Relaxed structures from a DFT study of CN on Se's site in free-standing monolayer 2H-MoSe2

They can include metastable forms and reference structures, such as a clean host or a free molecule. Learned potentials proposed many of the starting structures, and made any amorphous part.

A slab (CMo36NSe71, charge -1), relaxed in r2SCAN+rVV10:
109
Lattice="19.822 0 0 -9.911 17.1663 0 0 0 19" pbc="T T F"
Se -0.015 1.917 7.519
Se 3.322 1.897 7.584
Se 6.614 1.903 7.633
Se 1.645 4.788 7.59
Se 4.951 4.77 7.63
Se 8.259 4.767 7.649
Se -0.003 7.633 7.644
Se 3.302 7.63 7.646
Se 11.564 10.49 7.65
Se -6.601 13.347 7.634
Se -3.296 13.346 7.647
Se 6.606 13.353 7.646
Se 9.907 13.354 7.631
Se -8.242 16.2 7.584
Se -4.943 16.204 7.624
Se -1.643 16.207 7.647
Se 4.951 16.213 7.643
Se 8.241 16.209 7.59
Se 9.914 1.905 7.654
Se 13.216 1.903 7.651
Se 16.537 1.92 7.655
Se -1.655 4.744 7.657
Se 11.567 4.766 7.656
Se 14.878 4.762 7.656
Se -3.3 7.63 7.651
Se 6.605 7.631 7.65
Se 9.911 7.629 7.655
Se 13.218 7.627 7.656
Se -4.952 10.488 7.655
Se -1.649 10.49 7.655
Se 1.653 10.49 7.653
Se 4.956 10.49 7.656
Se 8.257 10.491 7.65
Se 0.004 13.349 7.654
Se 3.304 13.35 7.653
Se 1.653 16.209 7.654
Mo -0.009 0.029 9.186
Mo 1.622 2.857 9.188
Mo 3.299 0 9.254
Mo 16.533 -0.001 9.286
Mo -1.593 2.825 9.318
Mo 14.868 2.846 9.306
Mo 4.946 2.854 9.271
Mo 8.254 2.857 9.303
Mo 11.567 2.858 9.311
Mo -3.29 5.729 9.307
Mo 0.007 5.709 9.287
Mo 3.284 5.705 9.285
Mo 6.6 5.719 9.299
Mo 9.91 5.72 9.309
Mo 13.22 5.719 9.311
Mo -4.951 8.581 9.312
Mo -1.65 8.583 9.309
Mo 1.651 8.579 9.304
Mo 4.952 8.578 9.308
Mo 8.257 8.584 9.309
Mo 11.564 8.584 9.31
Mo -6.607 11.45 9.303
Mo -3.3 11.444 9.31
Mo 0.003 11.443 9.312
Mo 3.304 11.443 9.311
Mo 6.61 11.45 9.308
Mo 9.91 11.451 9.3
Mo -8.258 14.316 9.272
Mo -4.952 14.306 9.293
Mo -1.649 14.303 9.307
Mo 1.654 14.303 9.311
Mo 4.959 14.308 9.304
Mo 8.264 14.33 9.284
Mo -3.303 17.162 9.292
Mo 0.001 17.163 9.309
Mo 3.305 17.164 9.308
C 0.101 1.859 10.471
Se 3.241 1.916 10.896
Se 6.584 1.904 10.947
Se 16.537 1.892 10.948
Se 1.622 4.696 10.929
Se 4.935 4.75 10.94
Se -1.63 4.757 10.949
Se -6.616 13.373 10.948
Se 9.917 13.377 10.94
Se -4.977 16.225 10.935
Se -8.3 16.263 10.897
Se 8.308 16.275 10.928
Se 9.906 1.906 10.963
Se 13.219 1.899 10.971
Se 8.249 4.764 10.959
Se 11.565 4.766 10.966
Se 14.882 4.759 10.962
Se -3.295 7.629 10.972
Se 0.005 7.609 10.957
Se 3.294 7.603 10.955
Se 6.602 7.622 10.962
Se 9.909 7.63 10.965
Se 13.218 7.628 10.966
Se -4.957 10.495 10.964
Se -1.649 10.489 10.968
Se 1.654 10.483 10.966
Se 4.958 10.489 10.964
Se 8.262 10.498 10.962
Se 11.561 10.501 10.96
Se -3.308 13.357 10.961
Se 0 13.351 10.968
Se 3.311 13.353 10.965
Se 6.625 13.374 10.955
Se -1.659 16.214 10.961
Se 1.654 16.211 10.967
Se 4.976 16.217 10.956
N -0.499 2.196 11.481

A slab (CMo36NSe71, charge -1, net moment 2 μB), relaxed in HSE06:
109
Lattice="19.6876 0 0 -9.8438 17.05 0 0 0 19" pbc="T T F"
Se 0 1.894 7.389
Se 3.289 1.887 7.48
Se 6.564 1.892 7.521
Se 9.844 1.893 7.531
Se 13.125 1.892 7.522
Se 16.398 1.887 7.481
Se -1.638 4.747 7.481
Se 1.638 4.747 7.481
Se 4.921 4.735 7.513
Se 8.203 4.735 7.529
Se 11.485 4.734 7.53
Se 14.767 4.735 7.514
Se -3.28 7.579 7.522
Se 0 7.589 7.512
Se 3.28 7.579 7.522
Se 6.561 7.578 7.529
Se 9.844 7.578 7.533
Se 13.127 7.578 7.53
Se -4.921 10.42 7.531
Se -1.64 10.423 7.528
Se 1.641 10.423 7.528
Se 4.921 10.42 7.531
Se 8.202 10.42 7.53
Se 11.486 10.42 7.529
Se -6.56 13.261 7.521
Se -3.278 13.259 7.528
Se 0 13.261 7.531
Se 3.278 13.259 7.529
Se 6.561 13.261 7.522
Se 9.844 13.262 7.513
Se -8.193 16.099 7.48
Se -4.912 16.097 7.511
Se -1.637 16.101 7.528
Se 1.638 16.101 7.529
Se 4.912 16.097 7.512
Se 8.192 16.099 7.481
Mo 0 0.038 9.086
Mo 3.281 0 9.143
Mo 16.407 0 9.145
Mo -1.607 2.822 9.087
Mo 1.608 2.822 9.086
Mo 0 5.682 9.144
Mo 9.844 -0.001 9.179
Mo 4.907 2.839 9.155
Mo 8.2 2.839 9.177
Mo 11.488 2.839 9.177
Mo 14.781 2.839 9.156
Mo -3.271 5.672 9.156
Mo 3.272 5.672 9.155
Mo 6.557 5.68 9.173
Mo 9.844 5.682 9.18
Mo 13.131 5.68 9.174
Mo -4.918 8.523 9.177
Mo -1.637 8.524 9.171
Mo 1.638 8.524 9.171
Mo 4.918 8.523 9.177
Mo 8.202 8.526 9.18
Mo 11.486 8.526 9.18
Mo -6.562 11.371 9.177
Mo -3.28 11.367 9.179
Mo 0 11.367 9.18
Mo 3.281 11.367 9.179
Mo 6.563 11.371 9.177
Mo 9.844 11.373 9.173
Mo -8.208 14.222 9.155
Mo -4.921 14.211 9.17
Mo -1.64 14.208 9.18
Mo 1.64 14.208 9.18
Mo 4.921 14.211 9.171
Mo 8.208 14.222 9.155
Mo -3.284 17.048 9.17
Mo 3.284 17.048 9.171
C 0.002 1.894 10.403
Se 3.223 1.898 10.781
Se 6.541 1.895 10.816
Se 9.844 1.895 10.827
Se 13.147 1.895 10.817
Se 16.465 1.898 10.782
Se -1.614 4.684 10.782
Se 1.615 4.683 10.782
Se 4.903 4.725 10.811
Se 8.196 4.733 10.825
Se 11.491 4.733 10.826
Se 14.785 4.725 10.812
Se -3.271 7.558 10.817
Se 0 7.559 10.813
Se 3.271 7.558 10.816
Se 6.557 7.573 10.826
Se 9.844 7.578 10.829
Se 13.131 7.573 10.826
Se -4.922 10.419 10.827
Se -1.64 10.414 10.826
Se 1.64 10.413 10.826
Se 4.922 10.419 10.827
Se 8.205 10.426 10.826
Se 11.483 10.427 10.826
Se -6.574 13.279 10.816
Se -3.286 13.264 10.826
Se 0 13.261 10.83
Se 3.286 13.264 10.827
Se 6.574 13.279 10.816
Se 9.844 13.283 10.811
Se -4.938 16.112 10.812
Se -1.646 16.105 10.826
Se 1.646 16.105 10.827
Se 4.938 16.112 10.813
Se -8.235 16.152 10.781
Se 8.236 16.152 10.782
N -0.001 1.895 11.611

A slab (CMo36NSe71, charge -1), relaxed in HSE06:
109
Lattice="19.6876 0 0 -9.8438 17.05 0 0 0 19" pbc="T T F"
Se -0.019 1.906 7.525
Se 3.303 1.878 7.586
Se 6.569 1.89 7.635
Se 4.917 4.738 7.631
Se 8.202 4.736 7.65
Se 1.632 4.756 7.592
Se -0.003 7.583 7.644
Se 3.278 7.578 7.647
Se -6.556 13.257 7.635
Se -3.273 13.255 7.648
Se 6.561 13.263 7.647
Se 9.84 13.265 7.631
Se -8.179 16.092 7.586
Se -4.906 16.093 7.625
Se -1.631 16.098 7.648
Se 4.916 16.103 7.643
Se 8.182 16.101 7.592
Se 9.847 1.893 7.654
Se 13.127 1.892 7.653
Se 16.424 1.909 7.657
Se -1.645 4.713 7.657
Se 11.487 4.735 7.656
Se 14.773 4.732 7.654
Se -3.278 7.577 7.653
Se 6.559 7.58 7.65
Se 9.843 7.579 7.655
Se 13.127 7.576 7.657
Se -4.919 10.417 7.654
Se -1.638 10.419 7.655
Se 1.642 10.42 7.653
Se 4.921 10.42 7.655
Se 8.2 10.421 7.65
Se 11.484 10.42 7.65
Se 0.004 13.258 7.655
Se 3.281 13.26 7.653
Se 1.642 16.1 7.655
Mo -0.009 0.027 9.18
Mo 1.613 2.837 9.181
Mo -6.559 17.048 9.249
Mo 13.127 -0.002 9.301
Mo 16.415 0.002 9.281
Mo -1.59 2.812 9.314
Mo 4.912 2.836 9.265
Mo 8.199 2.839 9.296
Mo 11.487 2.84 9.304
Mo 14.768 2.834 9.3
Mo -3.273 5.685 9.3
Mo 0.003 5.675 9.281
Mo 3.262 5.667 9.278
Mo 6.555 5.681 9.292
Mo 9.842 5.682 9.302
Mo 13.128 5.681 9.304
Mo -4.919 8.524 9.305
Mo -1.639 8.524 9.302
Mo 1.639 8.522 9.297
Mo 4.918 8.521 9.301
Mo 8.2 8.527 9.302
Mo 11.484 8.527 9.303
Mo -6.562 11.372 9.296
Mo -3.278 11.366 9.303
Mo 0.002 11.365 9.305
Mo 3.281 11.367 9.304
Mo 6.564 11.372 9.301
Mo 9.841 11.374 9.292
Mo -8.203 14.219 9.265
Mo -4.917 14.209 9.286
Mo -1.638 14.206 9.301
Mo 1.643 14.207 9.304
Mo 4.924 14.212 9.297
Mo 8.208 14.233 9.277
Mo -3.279 17.046 9.286
Mo 0.002 17.048 9.302
C 0.094 1.848 10.47
Se 3.222 1.902 10.883
Se 6.539 1.892 10.933
Se 9.838 1.894 10.949
Se 16.422 1.88 10.935
Se -1.621 4.729 10.935
Se 1.61 4.662 10.912
Se 4.901 4.719 10.926
Se 8.192 4.733 10.945
Se 0.004 7.56 10.943
Se 3.271 7.551 10.94
Se 6.556 7.572 10.948
Se -4.924 10.424 10.95
Se 8.205 10.428 10.948
Se 11.482 10.431 10.945
Se -6.572 13.282 10.933
Se -3.285 13.266 10.947
Se 6.58 13.284 10.94
Se 9.849 13.288 10.926
Se -4.939 16.113 10.923
Se -1.647 16.104 10.947
Se 4.939 16.108 10.943
Se -8.24 16.151 10.883
Se 8.252 16.167 10.912
Se 13.13 1.89 10.955
Se 11.485 4.735 10.952
Se 14.776 4.73 10.952
Se -3.275 7.576 10.955
Se 9.841 7.579 10.951
Se 13.126 7.578 10.952
Se -1.639 10.417 10.953
Se 1.642 10.413 10.952
Se 4.924 10.418 10.95
Se 0.001 13.261 10.953
Se 3.288 13.263 10.951
Se 1.643 16.102 10.953
N -0.503 2.186 11.475

A slab (CMo36NSe71, charge -1), relaxed in HSE06:
109
Lattice="19.6876 0 0 -9.8438 17.05 0 0 0 19" pbc="T T F"
Se 0 1.902 7.38
Se 3.292 1.882 7.43
Se 16.395 1.882 7.429
Se -1.642 4.754 7.426
Se 1.642 4.752 7.427
Se -8.199 16.104 7.448
Se 8.199 16.104 7.448
Se 6.567 1.89 7.464
Se 9.844 1.892 7.474
Se 13.121 1.89 7.464
Se 4.92 4.736 7.461
Se 8.203 4.735 7.473
Se 11.485 4.735 7.473
Se 14.768 4.736 7.461
Se -3.281 7.584 7.469
Se 0 7.588 7.464
Se 3.281 7.583 7.469
Se 6.562 7.58 7.475
Se 9.844 7.579 7.478
Se 13.126 7.58 7.475
Se -4.921 10.422 7.479
Se -1.64 10.425 7.476
Se 1.641 10.425 7.476
Se 4.922 10.422 7.479
Se 8.203 10.421 7.478
Se 11.485 10.421 7.478
Se -6.563 13.264 7.475
Se -3.279 13.26 7.477
Se 0 13.262 7.479
Se 3.279 13.26 7.477
Se 6.563 13.264 7.475
Se 9.844 13.263 7.468
Se -4.917 16.097 7.465
Se -1.639 16.1 7.475
Se 1.639 16.1 7.475
Se 4.917 16.097 7.465
Mo -1.628 2.848 9.032
Mo 1.627 2.847 9.034
Mo 0.001 0.036 9.078
Mo 6.561 -0.001 9.119
Mo 9.844 -0.001 9.125
Mo 13.127 -0.001 9.119
Mo 4.917 2.836 9.1
Mo 8.201 2.839 9.121
Mo 11.487 2.839 9.121
Mo 14.771 2.836 9.099
Mo -3.271 5.678 9.104
Mo 0 5.681 9.1
Mo 3.271 5.678 9.104
Mo 6.558 5.681 9.118
Mo 9.844 5.681 9.124
Mo 13.129 5.681 9.118
Mo -4.919 8.524 9.124
Mo -1.639 8.527 9.119
Mo 1.64 8.527 9.12
Mo 4.92 8.524 9.124
Mo 8.202 8.525 9.126
Mo 11.486 8.525 9.126
Mo -6.563 11.37 9.126
Mo -3.28 11.368 9.128
Mo 0 11.368 9.128
Mo 3.28 11.368 9.128
Mo 6.563 11.37 9.127
Mo 9.844 11.372 9.124
Mo -8.21 14.22 9.114
Mo -4.919 14.211 9.122
Mo -1.64 14.208 9.128
Mo 1.641 14.208 9.128
Mo 4.92 14.211 9.123
Mo 8.21 14.22 9.114
Mo -6.568 17.043 9.101
Mo 6.569 17.043 9.102
C 0.003 1.657 10.497
Se 3.234 1.904 10.728
Se 16.454 1.905 10.728
Se -1.615 4.698 10.739
Se 1.615 4.698 10.739
Se -8.224 16.136 10.749
Se 8.225 16.136 10.749
Se 6.546 1.896 10.764
Se 9.844 1.895 10.771
Se 13.142 1.896 10.764
Se 4.906 4.725 10.755
Se 8.197 4.733 10.77
Se 11.491 4.733 10.769
Se 14.782 4.725 10.754
Se -3.273 7.562 10.765
Se 0 7.565 10.762
Se 3.273 7.562 10.765
Se 6.558 7.572 10.772
Se 9.844 7.576 10.774
Se 13.13 7.572 10.772
Se -4.922 10.419 10.775
Se -1.64 10.415 10.775
Se 1.64 10.416 10.775
Se 4.922 10.419 10.775
Se 8.204 10.423 10.775
Se 11.484 10.423 10.775
Se -6.57 13.275 10.769
Se -3.284 13.264 10.777
Se 0 13.262 10.778
Se 3.284 13.264 10.777
Se 6.571 13.275 10.769
Se 9.844 13.275 10.769
Se -4.934 16.111 10.764
Se -1.644 16.106 10.773
Se 1.645 16.106 10.773
Se 4.934 16.111 10.765
N -0.002 2.033 11.62

A slab (CMo36NSe71, charge -2, net moment 1 μB), relaxed in r2SCAN+rVV10:
109
Lattice="19.822 0 0 -9.911 17.1663 0 0 0 19" pbc="T T F"
Se 0.002 1.973 7.548
Se -1.657 4.833 7.635
Se 1.659 4.836 7.634
Se 3.286 1.884 7.686
Se 6.589 1.901 7.727
Se 9.912 1.905 7.73
Se 13.235 1.901 7.727
Se 16.537 1.883 7.686
Se 4.947 4.761 7.7
Se 8.256 4.755 7.721
Se 11.568 4.755 7.721
Se 14.877 4.761 7.7
Se 6.603 7.622 7.711
Se 9.912 7.617 7.718
Se 13.221 7.621 7.711
Se -3.304 7.657 7.687
Se 0.001 7.685 7.668
Se 3.306 7.658 7.686
Se -4.949 10.498 7.711
Se -1.652 10.524 7.702
Se 1.653 10.523 7.701
Se 4.95 10.498 7.71
Se 8.249 10.475 7.721
Se 11.575 10.475 7.721
Se -6.592 13.342 7.7
Se 6.593 13.341 7.699
Se 9.912 13.306 7.717
Se -3.309 13.371 7.727
Se 0.001 13.376 7.719
Se 3.31 13.371 7.727
Se -4.995 16.217 7.731
Se -1.662 16.223 7.73
Se 1.663 16.223 7.73
Se 4.996 16.217 7.731
Se -8.368 16.209 7.823
Se 8.367 16.209 7.822
Mo -1.593 2.923 9.264
Mo 1.596 2.927 9.263
Mo -3.289 5.748 9.333
Mo 3.291 5.748 9.333
Mo 0.001 5.77 9.302
Mo -1.649 8.608 9.344
Mo 1.65 8.608 9.344
Mo 3.272 0 9.39
Mo 6.586 -0.001 9.384
Mo 9.912 0.004 9.385
Mo 13.237 -0.002 9.384
Mo 16.551 0 9.39
Mo 4.913 2.859 9.359
Mo 8.249 2.854 9.381
Mo 11.575 2.853 9.381
Mo 14.911 2.859 9.36
Mo 6.595 5.713 9.365
Mo 9.912 5.712 9.375
Mo 13.229 5.713 9.365
Mo -4.943 8.585 9.36
Mo 4.945 8.586 9.36
Mo 8.253 8.566 9.371
Mo 11.571 8.566 9.371
Mo -6.587 11.445 9.374
Mo 6.588 11.446 9.373
Mo 9.912 11.41 9.374
Mo -3.3 11.453 9.37
Mo 0.001 11.464 9.366
Mo 3.301 11.453 9.369
Mo 8.247 14.18 9.386
Mo 11.576 14.181 9.388
Mo -4.971 14.305 9.385
Mo -1.651 14.316 9.381
Mo 1.653 14.316 9.381
Mo 4.972 14.305 9.384
Mo -0.001 0.3 9.478
C 0.003 2.184 10.474
Se 3.195 1.937 10.993
Se 6.565 1.914 11.027
Se 9.912 1.91 11.037
Se 13.259 1.913 11.027
Se 16.628 1.936 10.994
Se -1.618 4.778 10.965
Se 1.62 4.78 10.966
Se 4.919 4.77 11.006
Se 8.247 4.765 11.027
Se 11.577 4.764 11.028
Se 14.905 4.769 11.006
Se -3.285 7.635 11.006
Se 0.001 7.643 10.99
Se 3.287 7.635 11.006
Se 6.592 7.62 11.019
Se 9.912 7.62 11.026
Se 13.232 7.62 11.02
Se -4.943 10.484 11.025
Se -1.647 10.499 11.018
Se 1.648 10.499 11.018
Se 4.945 10.484 11.025
Se 8.248 10.469 11.025
Se 11.576 10.469 11.026
Se 9.911 13.294 11.049
Se -3.306 13.358 11.031
Se 0.001 13.36 11.034
Se 3.307 13.357 11.031
Se -8.315 16.165 11.005
Se -4.991 16.22 11.043
Se -1.663 16.221 11.038
Se 1.664 16.221 11.038
Se 4.992 16.22 11.042
Se 8.315 16.163 11.004
Se -6.588 13.326 11.064
Se 6.59 13.326 11.063
N 0.001 1.4 11.452

A slab (CMo36NSe71, charge -2, net moment 3 μB), relaxed in r2SCAN+rVV10:
109
Lattice="19.822 0 0 -9.911 17.1663 0 0 0 19" pbc="T T F"
Se 0.001 1.907 7.385
Se 3.309 1.901 7.485
Se 6.607 1.905 7.529
Se 9.913 1.906 7.539
Se 13.215 1.906 7.527
Se 16.514 1.902 7.485
Se -1.65 4.776 7.484
Se 1.65 4.775 7.485
Se 4.954 4.766 7.52
Se 8.259 4.766 7.539
Se 11.564 4.766 7.539
Se 14.871 4.766 7.521
Se -3.301 7.628 7.528
Se 0.002 7.636 7.518
Se 3.303 7.629 7.528
Se 6.606 7.628 7.539
Se 9.912 7.629 7.542
Se 13.216 7.629 7.538
Se -4.954 10.49 7.54
Se -1.652 10.493 7.536
Se 1.653 10.491 7.536
Se 4.957 10.491 7.539
Se 8.259 10.492 7.539
Se 11.564 10.49 7.538
Se -3.301 13.349 7.536
Se -6.606 13.353 7.529
Se 0.002 13.351 7.539
Se 3.303 13.35 7.536
Se 6.607 13.351 7.528
Se 9.912 13.355 7.521
Se -8.251 16.209 7.484
Se -4.948 16.209 7.518
Se -1.649 16.211 7.536
Se 1.651 16.21 7.536
Se 4.951 16.209 7.519
Se 8.253 16.21 7.485
Mo 0.003 0.047 9.095
Mo -1.609 2.839 9.095
Mo 1.611 2.836 9.095
Mo 3.296 0.003 9.153
Mo 6.603 -0.001 9.183
Mo 9.912 -0.001 9.192
Mo 13.22 0.001 9.183
Mo 16.528 0.005 9.153
Mo 4.937 2.856 9.167
Mo 8.254 2.856 9.19
Mo 11.57 2.857 9.19
Mo 14.885 2.854 9.167
Mo -3.288 5.708 9.167
Mo -0.001 5.713 9.153
Mo 3.291 5.707 9.167
Mo 6.6 5.716 9.187
Mo 9.912 5.72 9.194
Mo 13.223 5.718 9.187
Mo -4.949 8.577 9.19
Mo -1.647 8.578 9.182
Mo 1.65 8.578 9.183
Mo 4.95 8.58 9.19
Mo 8.259 8.583 9.194
Mo 11.565 8.583 9.194
Mo -3.302 11.444 9.192
Mo 0 11.443 9.192
Mo 3.304 11.444 9.192
Mo -6.608 11.451 9.19
Mo 6.609 11.451 9.19
Mo 9.913 11.452 9.187
Mo -8.263 14.324 9.167
Mo -4.956 14.31 9.183
Mo -1.651 14.304 9.192
Mo 1.653 14.305 9.192
Mo 4.96 14.308 9.183
Mo 8.264 14.323 9.167
C 0.003 1.908 10.396
Se 3.238 1.911 10.798
Se 6.583 1.907 10.834
Se 9.913 1.907 10.844
Se 13.24 1.908 10.835
Se 16.585 1.911 10.798
Se -1.622 4.71 10.799
Se 1.622 4.708 10.797
Se 4.934 4.755 10.829
Se 8.251 4.765 10.843
Se 11.572 4.764 10.844
Se 14.89 4.755 10.828
Se -3.291 7.607 10.834
Se 0.002 7.604 10.828
Se 3.292 7.607 10.834
Se 6.601 7.623 10.843
Se 9.912 7.629 10.848
Se 13.221 7.624 10.844
Se -4.955 10.49 10.843
Se -1.651 10.483 10.843
Se 1.652 10.482 10.843
Se 4.957 10.49 10.844
Se 8.261 10.499 10.844
Se 11.562 10.497 10.844
Se -6.619 13.373 10.834
Se -3.309 13.355 10.843
Se 0.002 13.351 10.846
Se 3.31 13.356 10.843
Se 6.621 13.371 10.835
Se 9.912 13.377 10.828
Se -4.975 16.225 10.828
Se -1.658 16.216 10.843
Se 1.66 16.215 10.843
Se 4.978 16.224 10.827
Se -8.294 16.266 10.799
Se 8.297 16.267 10.798
N -0.001 1.907 11.615

A slab (CMo36NSe71, charge -2, net moment 1 μB), relaxed in r2SCAN+rVV10:
109
Lattice="19.822 0 0 -9.911 17.1663 0 0 0 19" pbc="T T F"
Se 0 1.906 7.383
Se 3.31 1.901 7.485
Se 6.608 1.905 7.528
Se 9.913 1.906 7.54
Se 13.216 1.905 7.527
Se 16.515 1.902 7.485
Se -1.65 4.775 7.482
Se 1.65 4.774 7.486
Se 4.954 4.766 7.521
Se 8.259 4.766 7.54
Se 11.565 4.765 7.539
Se 14.871 4.766 7.522
Se -3.301 7.628 7.528
Se 0.002 7.637 7.518
Se 3.303 7.629 7.528
Se 6.607 7.629 7.54
Se 9.913 7.629 7.542
Se 13.217 7.629 7.539
Se -4.954 10.49 7.541
Se -1.651 10.492 7.537
Se 1.653 10.492 7.537
Se 4.957 10.491 7.54
Se 8.259 10.492 7.539
Se 11.565 10.49 7.539
Se -3.3 13.349 7.537
Se -6.606 13.353 7.529
Se 0.002 13.351 7.539
Se 3.303 13.35 7.537
Se 6.608 13.351 7.527
Se 9.912 13.355 7.522
Se -8.251 16.209 7.482
Se -4.947 16.208 7.519
Se -1.649 16.211 7.537
Se 1.652 16.21 7.537
Se 4.951 16.209 7.52
Se 8.254 16.21 7.486
Mo 0.005 0.048 9.095
Mo -1.607 2.839 9.095
Mo 1.607 2.833 9.095
Mo 3.294 0 9.153
Mo 6.604 0.001 9.183
Mo 9.913 -0.001 9.193
Mo 13.221 0.003 9.183
Mo 16.528 0.005 9.154
Mo 4.939 2.855 9.167
Mo 8.254 2.855 9.191
Mo 11.572 2.857 9.191
Mo 14.884 2.853 9.167
Mo -3.287 5.707 9.167
Mo -0.003 5.712 9.153
Mo 3.291 5.709 9.167
Mo 6.6 5.716 9.187
Mo 9.913 5.721 9.195
Mo 13.223 5.717 9.187
Mo -4.948 8.576 9.191
Mo -1.648 8.577 9.183
Mo 1.652 8.578 9.183
Mo 4.949 8.579 9.191
Mo 8.261 8.583 9.195
Mo 11.565 8.583 9.194
Mo -3.302 11.444 9.193
Mo 0.001 11.444 9.193
Mo 3.305 11.444 9.193
Mo -6.608 11.452 9.191
Mo 6.609 11.452 9.191
Mo 9.912 11.452 9.187
Mo -8.262 14.325 9.167
Mo -4.957 14.309 9.183
Mo -1.65 14.304 9.193
Mo 1.654 14.305 9.193
Mo 4.962 14.307 9.183
Mo 8.262 14.322 9.167
C 0.002 1.908 10.398
Se 3.237 1.91 10.797
Se 6.583 1.907 10.835
Se 9.914 1.907 10.845
Se 13.24 1.908 10.837
Se 16.586 1.911 10.798
Se -1.622 4.709 10.801
Se 1.622 4.707 10.796
Se 4.934 4.754 10.828
Se 8.252 4.764 10.843
Se 11.572 4.764 10.844
Se 14.891 4.754 10.828
Se -3.29 7.606 10.835
Se 0.002 7.604 10.828
Se 3.293 7.607 10.835
Se 6.601 7.623 10.843
Se 9.913 7.629 10.849
Se 13.222 7.624 10.845
Se -4.955 10.489 10.844
Se -1.651 10.482 10.844
Se 1.652 10.482 10.844
Se 4.958 10.491 10.845
Se 8.261 10.499 10.844
Se 11.563 10.497 10.845
Se -6.62 13.373 10.835
Se -3.309 13.354 10.844
Se 0.002 13.351 10.847
Se 3.311 13.356 10.844
Se 6.622 13.371 10.837
Se 9.912 13.377 10.828
Se -4.975 16.224 10.828
Se -1.658 16.215 10.844
Se 1.66 16.215 10.844
Se 4.979 16.225 10.827
Se -8.295 16.266 10.801
Se 8.298 16.268 10.798
N 0 1.905 11.617

A slab (CMo36NSe71, charge -2, net moment 1 μB), relaxed in r2SCAN+rVV10:
109
Lattice="19.822 0 0 -9.911 17.1663 0 0 0 19" pbc="T T F"
Se 0.025 1.893 7.515
Se 3.342 1.892 7.595
Se 6.622 1.897 7.646
Se 1.638 4.78 7.616
Se -6.591 13.344 7.647
Se -8.227 16.187 7.595
Se -4.929 16.198 7.637
Se 8.243 16.219 7.616
Se 9.913 1.9 7.671
Se 13.203 1.896 7.66
Se 16.554 1.957 7.723
Se -1.676 4.713 7.723
Se 4.948 4.766 7.651
Se 8.256 4.766 7.668
Se 11.559 4.764 7.677
Se 14.864 4.77 7.677
Se -3.3 7.645 7.66
Se -0.008 7.617 7.674
Se 3.296 7.624 7.672
Se 6.601 7.631 7.672
Se 9.909 7.631 7.674
Se 13.217 7.635 7.677
Se -4.948 10.492 7.672
Se -1.643 10.487 7.678
Se 1.654 10.485 7.678
Se 4.955 10.491 7.68
Se 8.255 10.495 7.672
Se 11.564 10.494 7.669
Se -3.286 13.343 7.663
Se 0.011 13.345 7.674
Se 3.31 13.353 7.678
Se 6.608 13.361 7.672
Se 9.909 13.359 7.651
Se -1.635 16.202 7.663
Se 1.659 16.207 7.678
Se 4.962 16.226 7.674
Mo 0.024 0.022 9.204
Mo 1.645 2.83 9.204
Mo 13.214 0.005 9.333
Mo 16.54 0.008 9.32
Mo 4.96 2.845 9.287
Mo 11.562 2.846 9.33
Mo 8.253 2.852 9.319
Mo 14.804 2.864 9.333
Mo 0.005 5.699 9.32
Mo 3.282 5.697 9.307
Mo 6.598 5.717 9.318
Mo 9.905 5.721 9.327
Mo 13.207 5.727 9.329
Mo 16.485 5.774 9.333
Mo -4.943 8.591 9.33
Mo -1.656 8.581 9.333
Mo 1.648 8.573 9.33
Mo 4.948 8.577 9.33
Mo 8.256 8.585 9.328
Mo 11.561 8.589 9.327
Mo -3.296 11.447 9.328
Mo 0.006 11.443 9.334
Mo 3.306 11.443 9.335
Mo -6.603 11.454 9.32
Mo 6.609 11.454 9.33
Mo 9.911 11.455 9.318
Mo -8.244 14.31 9.287
Mo -4.943 14.301 9.307
Mo -1.643 14.3 9.326
Mo 1.655 14.301 9.334
Mo 4.962 14.313 9.329
Mo 8.27 14.337 9.307
Mo -6.596 17.16 9.264
Mo -3.293 17.158 9.307
Mo 0.001 17.159 9.328
Mo -1.49 2.768 9.375
C 0.157 1.818 10.488
Se 3.261 1.904 10.914
Se -4.967 16.219 10.948
Se -8.278 16.252 10.914
Se 8.322 16.285 10.95
Se 6.591 1.896 10.966
Se 9.902 1.902 10.981
Se 13.199 1.896 11.008
Se 16.526 1.927 10.962
Se 1.621 4.678 10.95
Se 4.936 4.742 10.958
Se -1.664 4.752 10.962
Se 8.247 4.762 10.976
Se 11.557 4.765 10.982
Se 14.862 4.771 10.987
Se -3.301 7.649 11.008
Se 0 7.6 10.982
Se 3.291 7.595 10.978
Se 6.601 7.621 10.981
Se 9.908 7.631 10.982
Se 13.214 7.636 10.982
Se -4.956 10.501 10.982
Se -1.648 10.49 10.988
Se 1.654 10.48 10.988
Se 4.959 10.489 10.986
Se 8.264 10.501 10.981
Se 11.563 10.505 10.976
Se 0.003 13.35 10.99
Se -6.606 13.372 10.966
Se -3.302 13.356 10.98
Se 3.314 13.355 10.988
Se 6.631 13.38 10.978
Se 9.924 13.382 10.958
Se -1.655 16.209 10.98
Se 1.655 16.21 10.988
Se 4.98 16.228 10.982
N -0.466 2.177 11.485
